Relaxed structures: CaCr2Se4

In CaCr2Se4, one Cr atom in 8 (site 2 of 2) was replaced by Ti, V or Mn. All runs used one cell of 28 atoms, in which the atoms and the lattice relaxed.

CaCr2Se4 (P2/m), spin-polarized, relaxed in PBE0:
{"group": "P2/m", "cell": {"a": 6.379, "b": 3.775, "c": 6.984, "beta": 107.33}, "sites": [["Ca", "1a", 0, 0, 0], ["Cr", "1f", 0, 0.5, 0.5], ["Cr", "1g", 0.5, 0, 0.5], ["Se", "2m", 0.2349, 0, 0.7054], ["Se", "2n", 0.2693, 0.5, 0.2925]]}

CaCr2Se4 (P2/m), spin-polarized, relaxed in HSE06:
{"group": "P2/m", "cell": {"a": 6.381, "b": 3.776, "c": 6.987, "beta": 107.33}, "sites": [["Ca", "1a", 0, 0, 0], ["Cr", "1f", 0, 0.5, 0.5], ["Cr", "1g", 0.5, 0, 0.5], ["Se", "2m", 0.2348, 0, 0.7052], ["Se", "2n", 0.2692, 0.5, 0.2926]]}

Ti substituting for Cr (site 2 of 2) in CaCr2Se4 (P2/m), 1 in 8, spin-polarized, relaxed in r2SCAN:
{"group": "C2/m", "cell": {"a": 12.761, "b": 15.215, "c": 7.903, "beta": 122.62}, "sites": [["Ca", "2a", 0, 0, 0], ["Ca", "2b", 0, 0.5, 0], ["Ca", "4g", 0, 0.2515, 0], ["Cr", "2d", 0, 0.5, 0.5], ["Cr", "4h", 0, 0.2514, 0.5], ["Cr", "8j", 0.2486, 0.1253, 0.4993], ["Se", "4i", 0.2356, 0.5, 0.7054], ["Se", "4i", 0.2372, 0, 0.7128], ["Se", "8j", 0.0094, 0.1284, 0.2855], ["Se", "8j", 0.0129, 0.376, 0.2926], ["Se", "8j", 0.2349, 0.2506, 0.7051], ["Ti", "2c", 0, 0, 0.5]]}

Ti substituting for Cr (site 2 of 2) in CaCr2Se4 (P2/m), 1 in 8, spin-polarized, relaxed in PBEsol:
{"group": "C2/m", "cell": {"a": 12.565, "b": 14.998, "c": 7.776, "beta": 122.43}, "sites": [["Ca", "2a", 0, 0, 0], ["Ca", "2b", 0, 0.5, 0], ["Ca", "4g", 0, 0.2519, 0], ["Cr", "2d", 0, 0.5, 0.5], ["Cr", "4h", 0, 0.2518, 0.5], ["Cr", "8j", 0.2476, 0.1248, 0.5001], ["Se", "4i", 0.2351, 0.5, 0.7039], ["Se", "4i", 0.2371, 0, 0.715], ["Se", "8j", 0.0083, 0.128, 0.2858], ["Se", "8j", 0.0139, 0.3761, 0.295], ["Se", "8j", 0.2342, 0.2512, 0.7041], ["Ti", "2c", 0, 0, 0.5]]}

Ti substituting for Cr (site 2 of 2) in CaCr2Se4 (P2/m), 1 in 8, spin-polarized, relaxed in PBE0:
{"group": "C2/m", "cell": {"a": 12.738, "b": 15.183, "c": 7.938, "beta": 122.49}, "sites": [["Ca", "2a", 0, 0, 0], ["Ca", "2b", 0, 0.5, 0], ["Ca", "4g", 0, 0.2516, 0], ["Cr", "2d", 0, 0.5, 0.5], ["Cr", "4h", 0, 0.2513, 0.5], ["Cr", "8j", 0.2487, 0.1253, 0.4992], ["Se", "4i", 0.2354, 0.5, 0.704], ["Se", "4i", 0.2373, 0, 0.7111], ["Se", "8j", 0.01, 0.1286, 0.2864], ["Se", "8j", 0.0133, 0.3759, 0.2943], ["Se", "8j", 0.2346, 0.2506, 0.7033], ["Ti", "2c", 0, 0, 0.5]]}

Ti substituting for Cr (site 2 of 2) in CaCr2Se4 (P2/m), 1 in 8, spin-polarized, relaxed in HSE06:
{"group": "C2/m", "cell": {"a": 12.74, "b": 15.189, "c": 7.94, "beta": 122.48}, "sites": [["Ca", "2a", 0, 0, 0], ["Ca", "2b", 0, 0.5, 0], ["Ca", "4g", 0, 0.2515, 0], ["Cr", "2d", 0, 0.5, 0.5], ["Cr", "4h", 0, 0.2513, 0.5], ["Cr", "8j", 0.2487, 0.1253, 0.4992], ["Se", "4i", 0.2354, 0.5, 0.7038], ["Se", "4i", 0.2373, 0, 0.711], ["Se", "8j", 0.0101, 0.1286, 0.2866], ["Se", "8j", 0.0134, 0.3759, 0.2944], ["Se", "8j", 0.2346, 0.2506, 0.7032], ["Ti", "2c", 0, 0, 0.5]]}

V substituting for Cr (site 2 of 2) in CaCr2Se4 (P2/m), 1 in 8, spin-polarized, relaxed in r2SCAN:
{"group": "C2/m", "cell": {"a": 12.773, "b": 15.14, "c": 7.91, "beta": 122.81}, "sites": [["Ca", "2a", 0, 0, 0], ["Ca", "2b", 0, 0.5, 0], ["Ca", "4g", 0, 0.2506, 0], ["Cr", "2d", 0, 0.5, 0.5], ["Cr", "4h", 0, 0.2504, 0.5], ["Cr", "8j", 0.2492, 0.1248, 0.4988], ["Se", "4i", 0.2354, 0.5, 0.7071], ["Se", "4i", 0.236, 0, 0.7098], ["Se", "8j", 0.01, 0.1265, 0.2876], ["Se", "8j", 0.0121, 0.3754, 0.2922], ["Se", "8j", 0.235, 0.2497, 0.7059], ["V", "2c", 0, 0, 0.5]]}

V substituting for Cr (site 2 of 2) in CaCr2Se4 (P2/m), 1 in 8, spin-polarized, relaxed in PBEsol:
{"group": "C2/m", "cell": {"a": 12.599, "b": 14.993, "c": 7.76, "beta": 122.74}, "sites": [["Ca", "2a", 0, 0, 0], ["Ca", "2b", 0, 0.5, 0], ["Ca", "4g", 0, 0.2505, 0], ["Cr", "2d", 0, 0.5, 0.5], ["Cr", "4h", 0, 0.2508, 0.5], ["Cr", "8j", 0.2495, 0.1251, 0.5006], ["Se", "4i", 0.2348, 0.5, 0.705], ["Se", "4i", 0.2353, 0, 0.7091], ["Se", "8j", 0.0103, 0.1267, 0.29], ["Se", "8j", 0.0118, 0.3756, 0.2932], ["Se", "8j", 0.2343, 0.2502, 0.7056], ["V", "2c", 0, 0, 0.5]]}

V substituting for Cr (site 2 of 2) in CaCr2Se4 (P2/m), 1 in 8, spin-polarized, relaxed in PBE0:
{"group": "C2/m", "cell": {"a": 12.735, "b": 15.15, "c": 7.925, "beta": 122.6}, "sites": [["Ca", "2a", 0, 0, 0], ["Ca", "2b", 0, 0.5, 0], ["Ca", "4g", 0, 0.2505, 0], ["Cr", "2d", 0, 0.5, 0.5], ["Cr", "4h", 0, 0.2506, 0.5], ["Cr", "8j", 0.2494, 0.1254, 0.5003], ["Se", "4i", 0.2354, 0, 0.7077], ["Se", "4i", 0.2354, 0.5, 0.704], ["Se", "8j", 0.0108, 0.1267, 0.2898], ["Se", "8j", 0.0123, 0.3754, 0.293], ["Se", "8j", 0.2349, 0.2505, 0.7047], ["V", "2c", 0, 0, 0.5]]}

V substituting for Cr (site 2 of 2) in CaCr2Se4 (P2/m), 1 in 8, spin-polarized, relaxed in HSE06:
{"group": "C2/m", "cell": {"a": 12.738, "b": 15.157, "c": 7.927, "beta": 122.59}, "sites": [["Ca", "2a", 0, 0, 0], ["Ca", "2b", 0, 0.5, 0], ["Ca", "4g", 0, 0.2505, 0], ["Cr", "2d", 0, 0.5, 0.5], ["Cr", "4h", 0, 0.2506, 0.5], ["Cr", "8j", 0.2494, 0.1254, 0.5003], ["Se", "4i", 0.2353, 0, 0.7076], ["Se", "4i", 0.2354, 0.5, 0.7039], ["Se", "8j", 0.0109, 0.1267, 0.2899], ["Se", "8j", 0.0123, 0.3754, 0.2931], ["Se", "8j", 0.2349, 0.2506, 0.7046], ["V", "2c", 0, 0, 0.5]]}

Mn substituting for Cr (site 2 of 2) in CaCr2Se4 (P2/m), 1 in 8, spin-polarized, relaxed in r2SCAN:
{"group": "C2/m", "cell": {"a": 12.768, "b": 15.196, "c": 7.928, "beta": 122.93}, "sites": [["Ca", "2a", 0, 0, 0], ["Ca", "2b", 0, 0.5, 0], ["Ca", "4g", 0, 0.2521, 0], ["Cr", "2d", 0, 0.5, 0.5], ["Cr", "4h", 0, 0.25, 0.5], ["Cr", "8j", 0.2488, 0.1255, 0.4972], ["Mn", "2c", 0, 0, 0.5], ["Se", "4i", 0.2326, 0, 0.7011], ["Se", "4i", 0.2358, 0.5, 0.7072], ["Se", "8j", 0.0095, 0.1288, 0.2845], ["Se", "8j", 0.0116, 0.376, 0.292], ["Se", "8j", 0.2348, 0.2497, 0.705]]}

Mn substituting for Cr (site 2 of 2) in CaCr2Se4 (P2/m), 1 in 8, spin-polarized, relaxed in PBEsol:
{"group": "C2/m", "cell": {"a": 12.63, "b": 14.986, "c": 7.792, "beta": 123.0}, "sites": [["Ca", "2a", 0, 0, 0], ["Ca", "2b", 0, 0.5, 0], ["Ca", "4g", 0, 0.2519, 0], ["Cr", "2d", 0, 0.5, 0.5], ["Cr", "4h", 0, 0.2501, 0.5], ["Cr", "8j", 0.2496, 0.1252, 0.4994], ["Mn", "2c", 0, 0, 0.5], ["Se", "4i", 0.2342, 0, 0.7048], ["Se", "4i", 0.2349, 0.5, 0.7058], ["Se", "8j", 0.0107, 0.1273, 0.2887], ["Se", "8j", 0.0118, 0.3754, 0.2939], ["Se", "8j", 0.2344, 0.2502, 0.7051]]}

Mn substituting for Cr (site 2 of 2) in CaCr2Se4 (P2/m), 1 in 8, spin-polarized, relaxed in PBE0:
{"group": "C2/m", "cell": {"a": 12.772, "b": 15.157, "c": 7.968, "beta": 122.96}, "sites": [["Ca", "2a", 0, 0, 0], ["Ca", "2b", 0, 0.5, 0], ["Ca", "4g", 0, 0.2519, 0], ["Cr", "2d", 0, 0.5, 0.5], ["Cr", "4h", 0, 0.2504, 0.5], ["Cr", "8j", 0.2483, 0.1257, 0.4962], ["Mn", "2c", 0, 0, 0.5], ["Se", "4i", 0.2313, 0, 0.6977], ["Se", "4i", 0.2358, 0.5, 0.7063], ["Se", "8j", 0.0099, 0.1289, 0.2862], ["Se", "8j", 0.0127, 0.3762, 0.2935], ["Se", "8j", 0.2346, 0.2496, 0.7034]]}
